Relaxed structures from a DFT study of a neutral Al atom on Si's site in H-covered 4H-SiC(11-20)

They can include metastable forms and reference structures, such as a clean host or a free molecule. Learned potentials proposed many of the starting structures, and made any amorphous part.

A slab (AlC64H32Si63, net moment 1 μB), relaxed in r2SCAN+rVV10 with the first 32 atoms held:
160
Lattice="10.6518 0 0 0 10.0684 0 0 0 25" pbc="T T F"
H 2.848 2.021 6
H 8.174 2.021 6
H 1.073 4.538 6
H 6.399 4.538 6
H 4.253 7.055 6
H 9.579 7.055 6
H 0.702 9.572 6
H 6.028 9.572 6
H 0.509 2.25 6.335
H 5.835 2.25 6.335
H 4.06 4.767 6.335
H 9.386 4.767 6.335
H 1.266 7.284 6.335
H 6.592 7.284 6.335
H 3.041 9.801 6.335
H 8.367 9.801 6.335
Si 0 0 7.217
Si 5.326 0 7.217
C 0 1.89 7.217
C 5.326 1.89 7.217
Si 3.551 2.517 7.217
Si 8.877 2.517 7.217
C 3.551 4.407 7.217
C 8.877 4.407 7.217
Si 1.775 5.034 7.217
Si 7.101 5.034 7.217
C 1.775 6.924 7.217
C 7.101 6.924 7.217
Si 3.551 7.551 7.217
Si 8.877 7.551 7.217
C 3.551 9.441 7.217
C 8.877 9.441 7.217
Si 2.655 0.004 8.742
Si 7.981 0.004 8.741
C 2.664 1.895 8.745
C 7.987 1.894 8.743
Si 0.891 2.523 8.739
Si 6.217 2.521 8.741
C 0.893 4.402 8.731
C 6.215 4.402 8.743
Si 4.444 5.039 8.741
Si 9.775 5.038 8.738
C 4.439 6.929 8.744
C 9.765 6.929 8.743
Si 0.886 7.555 8.743
Si 6.21 7.556 8.741
C 0.884 9.434 8.744
C 6.209 9.436 8.746
Si 5.324 0.001 10.282
Si 10.649 0.003 10.277
C 5.33 1.894 10.28
C 10.65 1.885 10.269
Si 3.552 2.522 10.284
Si 8.88 2.52 10.278
C 3.556 4.407 10.279
C 8.873 4.406 10.271
Si 1.765 5.03 10.279
Si 7.104 5.038 10.274
C 1.774 6.928 10.279
C 7.101 6.928 10.277
Si 3.549 7.551 10.283
Si 8.88 7.552 10.283
C 3.548 9.439 10.28
C 8.873 9.438 10.277
Si 2.665 0.007 11.821
Si 7.995 0 11.821
C 2.668 1.897 11.82
C 7.997 1.894 11.82
Si 0.882 2.526 11.81
Si 6.218 2.519 11.819
C 0.858 4.376 11.752
C 6.232 4.404 11.815
Si 4.44 5.036 11.824
Si 9.773 5.032 11.811
C 4.439 6.929 11.821
C 9.768 6.928 11.819
Si 0.9 7.564 11.829
Si 6.217 7.55 11.82
C 6.217 9.437 11.818
C 0.884 9.453 11.812
Si 0.008 0.007 13.362
Si 5.338 0.001 13.361
C 0.007 1.898 13.364
C 5.347 1.884 13.361
Si 3.56 2.519 13.361
Si 8.883 2.521 13.362
C 3.651 4.37 13.365
C 8.888 4.406 13.364
Al 1.763 5.045 13.367
Si 7.107 5.036 13.362
C 7.105 6.928 13.36
C 1.778 7.013 13.362
Si 8.887 7.549 13.361
Si 3.546 7.564 13.362
C 8.881 9.438 13.361
C 3.563 9.452 13.361
Si 2.666 0.008 14.902
Si 7.997 0.002 14.903
C 2.669 1.898 14.902
C 7.999 1.895 14.904
Si 0.884 2.527 14.917
Si 6.22 2.52 14.902
C 6.235 4.405 14.91
Si 4.443 5.037 14.903
Si 9.774 5.034 14.916
C 4.441 6.93 14.9
C 9.769 6.93 14.902
Si 0.901 7.564 14.896
Si 6.218 7.551 14.901
C 6.22 9.437 14.9
C 0.885 9.454 14.91
C 0.859 4.376 14.987
Si 5.324 0.003 16.436
Si 10.65 0.005 16.447
C 5.328 1.892 16.439
Si 3.557 2.528 16.436
Si 8.886 2.526 16.444
C 3.555 4.406 16.448
C 1.78 6.926 16.444
C 7.108 6.926 16.442
Si 3.549 7.556 16.436
Si 8.88 7.557 16.437
C 3.554 9.438 16.44
C 8.879 9.437 16.444
C 10.649 1.884 16.459
C 8.875 4.406 16.459
Si 1.77 5.032 16.46
Si 7.11 5.04 16.45
C 2.651 1.888 17.947
C 7.971 1.887 17.95
C 6.187 4.388 17.949
C 4.459 6.924 17.947
C 9.786 6.924 17.949
C 0.92 9.42 17.946
C 6.242 9.423 17.939
Si 2.664 0.015 17.965
Si 7.987 0.015 17.967
Si 0.897 2.526 17.976
Si 6.219 2.526 17.963
C 0.869 4.39 17.985
Si 4.442 5.052 17.972
Si 9.773 5.051 17.983
Si 0.889 7.559 17.965
Si 6.211 7.561 17.963
H 3.163 2.258 18.843
H 8.48 2.259 18.847
H 3.952 7.298 18.844
H 9.279 7.301 18.845
H 5.726 9.771 18.844
H 1.363 4.724 18.907
H 6.702 4.732 18.856
H 0.41 9.769 18.853
H 0.217 2.042 19.216
H 5.527 2.052 19.199
H 3.754 4.59 19.213
H 9.072 4.597 19.22
H 1.576 7.087 19.205
H 6.902 7.092 19.202
H 3.355 9.62 19.204
H 8.674 9.618 19.207

A slab (AlC64H32Si63, net moment 1 μB), relaxed in r2SCAN+rVV10 with the first 32 atoms held:
160
Lattice="10.6518 0 0 0 10.0684 0 0 0 25" pbc="T T F"
H 2.848 2.021 6
H 8.174 2.021 6
H 1.073 4.538 6
H 6.399 4.538 6
H 4.253 7.055 6
H 9.579 7.055 6
H 0.702 9.572 6
H 6.028 9.572 6
H 0.509 2.25 6.335
H 5.835 2.25 6.335
H 4.06 4.767 6.335
H 9.386 4.767 6.335
H 1.266 7.284 6.335
H 6.592 7.284 6.335
H 3.041 9.801 6.335
H 8.367 9.801 6.335
Si 0 0 7.217
Si 5.326 0 7.217
C 0 1.89 7.217
C 5.326 1.89 7.217
Si 3.551 2.517 7.217
Si 8.877 2.517 7.217
C 3.551 4.407 7.217
C 8.877 4.407 7.217
Si 1.775 5.034 7.217
Si 7.101 5.034 7.217
C 1.775 6.924 7.217
C 7.101 6.924 7.217
Si 3.551 7.551 7.217
Si 8.877 7.551 7.217
C 3.551 9.441 7.217
C 8.877 9.441 7.217
Si 2.656 0.007 8.74
Si 7.98 0.004 8.74
C 2.663 1.896 8.729
C 7.985 1.895 8.741
Si 0.893 2.521 8.738
Si 6.214 2.521 8.741
C 0.892 4.402 8.746
C 6.218 4.401 8.746
Si 4.445 5.036 8.742
Si 9.774 5.039 8.74
C 4.44 6.926 8.742
C 9.766 6.929 8.743
Si 0.886 7.556 8.742
Si 6.209 7.554 8.741
C 0.884 9.437 8.746
C 6.21 9.435 8.745
Si -0.001 0.005 10.282
Si 5.324 0 10.283
C 5.327 1.892 10.278
C 10.643 1.895 10.271
Si 3.538 2.513 10.278
Si 8.876 2.522 10.273
C 3.556 4.405 10.28
C 8.881 4.406 10.278
Si 1.781 5.035 10.283
Si 7.103 5.035 10.282
C 1.776 6.928 10.279
C 7.102 6.926 10.276
Si 3.553 7.555 10.279
Si 8.876 7.552 10.281
C 3.55 9.434 10.273
C 8.874 9.438 10.277
C 2.627 1.862 11.747
Si 2.664 0.01 11.809
Si 7.994 0.003 11.821
C 8.004 1.894 11.814
Si 0.893 2.513 11.809
Si 6.212 2.517 11.821
C 0.894 4.404 11.821
C 6.217 4.405 11.821
Si 4.432 5.045 11.829
Si 9.768 5.034 11.82
C 4.443 6.94 11.812
C 9.763 6.926 11.819
Si 0.889 7.554 11.82
Si 6.217 7.55 11.817
C 0.883 9.434 11.818
C 6.219 9.432 11.815
Si 0.011 0.001 13.362
Si 5.348 0.002 13.365
C 0.009 1.892 13.363
C 5.428 1.856 13.366
Al 3.538 2.515 13.363
Si 8.881 2.518 13.361
C 8.883 4.404 13.361
C 3.559 4.484 13.364
Si 1.789 5.045 13.359
Si 7.101 5.033 13.361
C 1.769 6.94 13.359
C 7.103 6.927 13.36
Si 3.557 7.555 13.362
Si 8.88 7.55 13.36
C 3.551 9.447 13.363
C 8.88 9.438 13.361
Si 2.669 0.009 14.923
Si 7.998 0.004 14.905
C 8.011 1.895 14.912
Si 0.897 2.516 14.91
Si 6.22 2.517 14.903
C 0.897 4.406 14.9
C 6.221 4.405 14.901
Si 4.436 5.045 14.895
Si 9.772 5.035 14.901
C 4.447 6.941 14.91
C 9.766 6.927 14.9
Si 0.892 7.554 14.9
Si 6.22 7.551 14.906
C 0.887 9.435 14.902
C 6.223 9.432 14.908
C 2.632 1.861 14.994
Si 0.005 0.006 16.441
Si 5.329 0 16.443
C 5.331 1.887 16.447
Si 8.888 2.527 16.448
C 3.558 4.404 16.445
C 8.884 4.406 16.443
Si 1.789 5.036 16.437
Si 7.111 5.035 16.437
C 1.786 6.926 16.439
C 7.112 6.923 16.443
Si 3.558 7.558 16.444
Si 8.88 7.557 16.437
C 8.884 9.438 16.444
C 0 1.893 16.456
Si 3.551 2.518 16.459
C 3.56 9.433 16.455
C 0.87 4.389 17.942
C 6.196 4.385 17.941
C 9.791 6.923 17.945
C 0.923 9.423 17.943
C 6.25 9.418 17.945
Si 2.67 0.016 17.98
Si 7.994 0.014 17.97
C 2.662 1.89 17.992
C 7.978 1.886 17.955
Si 0.905 2.526 17.975
Si 6.224 2.524 17.967
Si 4.449 5.047 17.968
Si 9.777 5.051 17.967
C 4.465 6.918 17.952
Si 0.892 7.56 17.96
Si 6.217 7.555 17.966
H 1.385 4.741 18.846
H 6.71 4.735 18.846
H 9.283 7.296 18.842
H 0.406 9.769 18.848
H 3.149 2.25 18.904
H 8.486 2.257 18.852
H 3.959 7.289 18.85
H 5.736 9.766 18.852
H 0.204 2.063 19.211
H 5.538 2.055 19.208
H 3.766 4.582 19.21
H 9.087 4.588 19.206
H 1.581 7.089 19.199
H 6.91 7.085 19.203
H 3.35 9.602 19.218
H 8.685 9.618 19.208

A slab (AlC64H32Si63, net moment 1 μB), relaxed in r2SCAN+rVV10 with the first 32 atoms held:
160
Lattice="10.6518 0 0 0 10.0684 0 0 0 25" pbc="T T F"
H 2.848 2.021 6
H 8.174 2.021 6
H 1.073 4.538 6
H 6.399 4.538 6
H 4.253 7.055 6
H 9.579 7.055 6
H 0.702 9.572 6
H 6.028 9.572 6
H 0.509 2.25 6.335
H 5.835 2.25 6.335
H 4.06 4.767 6.335
H 9.386 4.767 6.335
H 1.266 7.284 6.335
H 6.592 7.284 6.335
H 3.041 9.801 6.335
H 8.367 9.801 6.335
Si 0 0 7.217
Si 5.326 0 7.217
C 0 1.89 7.217
C 5.326 1.89 7.217
Si 3.551 2.517 7.217
Si 8.877 2.517 7.217
C 3.551 4.407 7.217
C 8.877 4.407 7.217
Si 1.775 5.034 7.217
Si 7.101 5.034 7.217
C 1.775 6.924 7.217
C 7.101 6.924 7.217
Si 3.551 7.551 7.217
Si 8.877 7.551 7.217
C 3.551 9.441 7.217
C 8.877 9.441 7.217
Si 2.654 0.006 8.737
Si 7.981 0.003 8.742
C 2.659 1.885 8.736
C 7.991 1.895 8.746
Si 0.894 2.523 8.739
Si 6.217 2.525 8.743
C 0.884 4.402 8.741
C 6.22 4.404 8.747
Si 4.434 5.034 8.742
Si 9.773 5.041 8.736
C 4.437 6.93 8.745
C 9.765 6.929 8.744
Si 0.887 7.555 8.743
Si 6.208 7.553 8.743
C 0.882 9.434 8.746
C 6.21 9.436 8.747
C 3.523 4.377 10.213
Si 0.002 0 10.283
Si 5.324 0.007 10.283
C 0.007 1.893 10.281
C 5.33 1.896 10.28
Si 3.546 2.528 10.274
Si 8.882 2.52 10.283
C 8.897 4.405 10.276
Si 1.786 5.032 10.275
Si 7.106 5.035 10.286
C 1.777 6.928 10.28
C 7.1 6.929 10.282
Si 3.559 7.565 10.292
Si 8.876 7.552 10.283
C 8.876 9.438 10.279
C 3.543 9.454 10.274
Si 2.668 0.008 11.824
Si 7.998 0.001 11.822
C 2.668 1.899 11.825
C 8.008 1.885 11.823
Si 0.892 2.521 11.823
Si 6.221 2.52 11.822
C 0.897 4.405 11.826
C 6.313 4.37 11.825
Al 4.426 5.046 11.829
Si 9.769 5.037 11.824
C 9.765 6.928 11.823
C 4.438 7.014 11.824
Si 0.896 7.549 11.822
Si 6.207 7.564 11.822
C 0.889 9.438 11.823
C 6.223 9.453 11.822
Si 0.006 0 13.363
Si 5.328 0.006 13.362
C 0.007 1.893 13.366
C 5.329 1.897 13.365
Si 3.543 2.526 13.378
Si 8.879 2.519 13.364
C 3.519 4.376 13.446
C 8.894 4.404 13.372
Si 1.781 5.032 13.377
Si 7.101 5.035 13.363
C 1.778 6.928 13.365
C 7.101 6.929 13.363
Si 3.562 7.564 13.357
Si 8.879 7.551 13.363
C 8.879 9.437 13.365
C 3.546 9.453 13.374
Si 2.662 0.004 14.911
Si 7.989 0.002 14.902
C 2.66 1.887 14.919
C 7.991 1.896 14.902
Si 0.889 2.52 14.909
Si 6.212 2.522 14.902
C 0.883 4.406 14.916
C 6.215 4.407 14.908
Si 4.424 5.032 14.919
Si 9.765 5.04 14.914
C 4.436 6.929 14.907
C 9.764 6.93 14.905
Si 0.892 7.551 14.903
Si 6.212 7.551 14.902
C 0.886 9.437 14.904
C 6.213 9.439 14.901
Si 5.321 0.004 16.438
Si 10.647 0.003 16.439
C 5.323 1.893 16.443
C 10.647 1.891 16.446
Si 3.553 2.526 16.448
Si 8.879 2.525 16.439
Si 7.102 5.039 16.443
C 1.779 6.926 16.445
C 7.104 6.927 16.444
Si 3.55 7.557 16.441
Si 8.872 7.559 16.439
C 3.551 9.437 16.449
C 8.876 9.44 16.443
C 3.553 4.407 16.478
C 8.873 4.406 16.45
Si 1.782 5.037 16.451
C 7.97 1.889 17.948
C 9.781 6.924 17.949
C 0.913 9.422 17.942
C 6.24 9.424 17.941
Si 2.659 0.014 17.972
Si 7.984 0.017 17.967
C 2.644 1.886 17.957
Si 0.891 2.524 17.968
Si 6.218 2.527 17.965
C 0.857 4.387 17.952
C 6.19 4.39 17.951
Si 4.445 5.053 17.993
Si 9.765 5.051 17.974
C 4.457 6.926 17.955
Si 0.883 7.56 17.965
Si 6.21 7.562 17.965
H 8.48 2.261 18.845
H 9.274 7.297 18.846
H 0.398 9.77 18.848
H 5.725 9.772 18.847
H 3.148 2.258 18.856
H 1.371 4.732 18.859
H 6.714 4.731 18.853
H 3.952 7.306 18.851
H 0.199 2.052 19.205
H 5.529 2.054 19.203
H 3.774 4.6 19.248
H 9.075 4.591 19.214
H 1.571 7.091 19.205
H 6.903 7.094 19.204
H 3.342 9.616 19.213
H 8.673 9.621 19.206

A slab (AlC64H32Si63, net moment 1 μB), relaxed in r2SCAN+rVV10 with the first 32 atoms held:
160
Lattice="10.6518 0 0 0 10.0684 0 0 0 25" pbc="T T F"
H 2.848 2.021 6
H 8.174 2.021 6
H 1.073 4.538 6
H 6.399 4.538 6
H 4.253 7.055 6
H 9.579 7.055 6
H 0.702 9.572 6
H 6.028 9.572 6
H 0.509 2.25 6.335
H 5.835 2.25 6.335
H 4.06 4.767 6.335
H 9.386 4.767 6.335
H 1.266 7.284 6.335
H 6.592 7.284 6.335
H 3.041 9.801 6.335
H 8.367 9.801 6.335
Si 0 0 7.217
Si 5.326 0 7.217
C 0 1.89 7.217
C 5.326 1.89 7.217
Si 3.551 2.517 7.217
Si 8.877 2.517 7.217
C 3.551 4.407 7.217
C 8.877 4.407 7.217
Si 1.775 5.034 7.217
Si 7.101 5.034 7.217
C 1.775 6.924 7.217
C 7.101 6.924 7.217
Si 3.551 7.551 7.217
Si 8.877 7.551 7.217
C 3.551 9.441 7.217
C 8.877 9.441 7.217
Si 2.655 0.007 8.741
Si 7.979 0.003 8.741
C 2.653 1.896 8.739
C 7.989 1.893 8.744
Si 0.89 2.525 8.737
Si 6.206 2.517 8.742
C 0.892 4.404 8.747
C 6.219 4.403 8.748
Si 4.448 5.037 8.742
Si 9.77 5.038 8.743
C 4.437 6.93 8.746
C 9.765 6.928 8.743
Si 0.883 7.554 8.741
Si 6.212 7.556 8.74
C 0.883 9.435 8.746
C 6.211 9.429 8.742
C 5.289 1.861 10.207
Si 0 0.004 10.282
Si 5.322 0.009 10.27
C 0.015 1.894 10.274
Si 3.556 2.516 10.278
Si 8.878 2.519 10.285
C 3.556 4.406 10.282
C 8.88 4.407 10.281
Si 1.779 5.035 10.284
Si 7.095 5.046 10.293
C 1.77 6.927 10.281
C 7.103 6.941 10.274
Si 3.547 7.555 10.283
Si 8.874 7.553 10.28
C 3.54 9.436 10.28
C 8.877 9.434 10.276
Si 2.667 0.003 11.823
Si 8.005 0.004 11.823
C 2.667 1.894 11.825
C 8.086 1.858 11.824
Si 0.887 2.519 11.824
Al 6.197 2.516 11.83
C 0.89 4.404 11.823
C 6.218 4.485 11.824
Si 4.448 5.046 11.824
Si 9.76 5.035 11.823
C 4.426 6.941 11.823
C 9.76 6.928 11.823
Si 0.886 7.551 11.822
Si 6.215 7.556 11.823
C 0.885 9.439 11.823
C 6.208 9.447 11.825
Si 0.003 0.003 13.364
Si 5.325 0.01 13.38
C 0.012 1.895 13.373
Si 3.551 2.515 13.377
Si 8.872 2.518 13.366
C 3.553 4.406 13.364
C 8.876 4.406 13.365
Si 1.775 5.034 13.363
Si 7.09 5.045 13.357
C 1.77 6.927 13.364
C 7.103 6.941 13.373
Si 3.549 7.554 13.363
Si 8.877 7.552 13.367
C 3.542 9.435 13.367
C 8.879 9.433 13.371
C 5.286 1.862 13.45
Si 2.663 0.007 14.906
Si 7.987 0.002 14.906
C 2.653 1.898 14.917
C 7.986 1.894 14.909
Si 0.884 2.523 14.915
Si 6.197 2.513 14.919
C 0.887 4.407 14.904
C 6.213 4.405 14.905
Si 4.439 5.037 14.904
Si 9.76 5.037 14.904
C 4.437 6.931 14.903
C 9.763 6.928 14.906
Si 0.887 7.552 14.903
Si 6.215 7.555 14.908
C 0.885 9.439 14.905
C 6.213 9.435 14.914
Si 5.323 0.008 16.449
Si 10.645 0.004 16.441
C 10.643 1.893 16.45
Si 3.555 2.525 16.45
Si 8.874 2.524 16.444
C 3.55 4.406 16.446
C 8.874 4.405 16.445
Si 1.78 5.039 16.44
Si 7.103 5.036 16.441
C 1.778 6.928 16.442
C 7.104 6.924 16.447
Si 3.547 7.56 16.437
Si 8.871 7.558 16.44
C 3.55 9.442 16.446
C 8.875 9.439 16.447
C 5.324 1.895 16.479
C 0.86 4.39 17.943
C 4.455 6.925 17.948
C 9.782 6.923 17.949
C 0.912 9.422 17.943
C 6.24 9.421 17.95
Si 2.657 0.017 17.97
Si 7.984 0.016 17.973
C 2.64 1.889 17.957
C 7.972 1.889 17.958
Si 0.889 2.528 17.97
Si 6.221 2.53 17.992
C 6.188 4.393 17.95
Si 4.442 5.052 17.97
Si 9.766 5.051 17.968
Si 0.882 7.56 17.963
Si 6.209 7.559 17.968
H 1.374 4.739 18.848
H 3.946 7.297 18.845
H 9.274 7.295 18.846
H 0.397 9.77 18.848
H 3.148 2.258 18.856
H 8.492 2.255 18.851
H 6.701 4.753 18.852
H 5.728 9.769 18.857
H 0.198 2.061 19.21
H 5.548 2.072 19.246
H 3.751 4.59 19.209
H 9.079 4.587 19.208
H 1.573 7.091 19.202
H 6.895 7.087 19.208
H 3.344 9.619 19.209
H 8.675 9.618 19.211

A slab (AlC64H31Si63), relaxed in r2SCAN+rVV10 with the first 32 atoms held:
159
Lattice="10.6518 0 0 0 10.0684 0 0 0 25" pbc="T T F"
H 2.848 2.021 6
H 8.174 2.021 6
H 1.073 4.538 6
H 6.399 4.538 6
H 4.253 7.055 6
H 9.579 7.055 6
H 0.702 9.572 6
H 6.028 9.572 6
H 0.509 2.25 6.335
H 5.835 2.25 6.335
H 4.06 4.767 6.335
H 9.386 4.767 6.335
H 1.266 7.284 6.335
H 6.592 7.284 6.335
H 3.041 9.801 6.335
H 8.367 9.801 6.335
Si 0 0 7.217
Si 5.326 0 7.217
C 0 1.89 7.217
C 5.326 1.89 7.217
Si 3.551 2.517 7.217
Si 8.877 2.517 7.217
C 3.551 4.407 7.217
C 8.877 4.407 7.217
Si 1.775 5.034 7.217
Si 7.101 5.034 7.217
C 1.775 6.924 7.217
C 7.101 6.924 7.217
Si 3.551 7.551 7.217
Si 8.877 7.551 7.217
C 3.551 9.441 7.217
C 8.877 9.441 7.217
Si 2.654 0.004 8.739
Si 7.98 0.004 8.739
C 2.662 1.895 8.742
C 7.988 1.895 8.742
Si 0.892 2.521 8.738
Si 6.218 2.521 8.739
C 0.891 4.402 8.743
C 6.218 4.402 8.745
Si 4.448 5.039 8.738
Si 9.773 5.038 8.739
C 4.439 6.929 8.743
C 9.765 6.929 8.743
Si 0.883 7.555 8.739
Si 6.209 7.555 8.74
C 0.884 9.436 8.744
C 6.209 9.436 8.745
Si 5.322 0.002 10.279
Si 10.648 0.001 10.277
C 0 1.894 10.274
C 5.327 1.894 10.276
Si 3.553 2.519 10.276
Si 8.878 2.519 10.278
C 3.554 4.406 10.272
C 8.879 4.405 10.275
Si 1.779 5.036 10.276
Si 7.105 5.036 10.28
C 1.775 6.928 10.275
C 7.1 6.928 10.277
Si 3.548 7.553 10.279
Si 8.874 7.553 10.279
C 3.547 9.44 10.275
C 8.873 9.44 10.275
Si 2.662 0 11.813
Si 7.987 0.001 11.814
C 2.664 1.894 11.811
C 7.989 1.895 11.813
Si 0.888 2.517 11.811
Si 6.214 2.518 11.815
C 0.888 4.404 11.81
C 6.214 4.405 11.817
Si 4.44 5.036 11.809
Si 9.764 5.035 11.813
C 4.438 6.929 11.817
C 9.763 6.929 11.815
Si 0.887 7.552 11.813
Si 6.213 7.552 11.817
C 0.887 9.439 11.813
C 6.212 9.439 11.815
Si -0.001 0.001 13.349
C -0.001 1.894 13.349
Si 3.551 2.517 13.348
C 3.551 4.406 13.34
Si 1.774 5.035 13.346
Si 5.327 0.001 13.353
C 5.328 1.896 13.355
Si 8.876 2.518 13.351
C 8.872 4.405 13.351
Si 7.099 5.037 13.357
C 1.774 6.929 13.352
C 7.098 6.93 13.358
Si 3.55 7.552 13.358
Si 8.875 7.552 13.353
C 3.552 9.438 13.351
C 8.875 9.44 13.351
Si 2.661 0.006 14.882
Si 7.99 0.002 14.89
C 2.663 1.89 14.879
C 7.993 1.896 14.891
Si 0.892 2.521 14.882
Si 6.217 2.521 14.895
C 0.879 4.408 14.877
C 6.215 4.409 14.903
Si 4.431 5.034 14.88
Si 9.765 5.037 14.882
C 4.434 6.931 14.906
C 9.76 6.929 14.891
Si 0.885 7.554 14.888
Si 6.211 7.552 14.9
C 0.888 9.439 14.884
C 6.214 9.44 14.892
Si 0 0.003 16.419
Si 5.326 0.015 16.425
C 0.007 1.893 16.423
C 5.331 1.902 16.436
Si 3.557 2.525 16.411
Si 8.892 2.521 16.423
C 3.509 4.379 16.38
C 8.893 4.404 16.428
Si 1.779 5.04 16.405
Si 7.123 5.029 16.444
C 1.776 6.932 16.427
C 7.095 6.925 16.448
Si 3.539 7.583 16.441
Si 8.869 7.556 16.427
C 8.884 9.435 16.425
C 3.549 9.461 16.423
Al 4.553 5.137 17.8
Si 2.661 0.028 17.95
C 2.65 1.9 17.929
C 8.002 1.873 17.935
Si 0.898 2.53 17.943
C 0.873 4.392 17.919
C 9.783 6.924 17.935
Si 0.881 7.564 17.948
C 0.918 9.427 17.926
C 6.257 9.448 17.926
Si 8.007 0.012 17.952
Si 6.251 2.509 17.962
C 6.281 4.351 17.99
Si 9.78 5.052 17.953
C 4.43 7.033 17.99
Si 6.204 7.593 17.972
H 3.168 2.265 18.826
H 8.506 2.256 18.829
H 1.391 4.748 18.822
H 9.273 7.29 18.833
H 0.401 9.776 18.83
H 5.746 9.798 18.832
H 6.838 4.709 18.863
H 3.936 7.447 18.873
H 5.563 2.012 19.194
H 0.211 2.065 19.186
H 9.108 4.582 19.198
H 1.566 7.094 19.191
H 6.902 7.123 19.207
H 3.349 9.646 19.194
H 8.686 9.596 19.191
